Relaxed surfaces of Ba6Ge3B4N4 (Pm)

Miller indices refer to the conventional cell with roughly a = 8.7 Å, b = 5.0 Å, c = 19.7 Å, beta = 90.3°. A slab's termination, or an adsorbate's site, needn't be the most stable one. Unless it was free, the lattice is the bulk crystal's, which may come from another functional.

A (001) slab (8 B, 12 Ba, 6 Ge and 8 N atoms), relaxed in r2SCAN+rVV10 with the first 9 atoms held:
34
Lattice="5.0775 0 0 0 8.6165 0 0 0 32.0708" pbc="T T F"
Ba 2.539 7.076 13.048
Ba 0 1.361 13.945
Ge 0 4.732 13.856
Ba 2.539 3.823 15.713
Ge 2.539 0.441 15.93
Ba 0 6.699 16.54
Ba 0 2.425 18.116
Ge 2.539 4.732 18.958
Ba 2.539 7.987 19.018
Ba 0 2.99 7.901
Ba 2.539 7.999 8.667
Ge 2.539 4.708 8.915
Ge 0 0.417 10.683
Ba 0 5.699 10.703
Ba 2.539 2.659 11.469
Ge 0 0.428 20.79
Ba 0 5.745 20.977
Ba 2.539 2.265 21.558
B 0 0.997 24.533
N 2.539 3.871 24.527
B 0 5.318 24.549
B 2.539 5.319 24.512
N 1.269 6.027 24.52
N 3.809 6.027 24.52
B 2.539 0.998 24.603
N 1.272 1.719 24.567
N 3.805 1.719 24.567
B 1.266 3.158 24.565
B 3.811 3.158 24.565
N 0 3.875 24.556
B 1.267 7.476 24.567
B 3.81 7.476 24.567
N 0 8.178 24.625
N 2.539 8.18 24.605
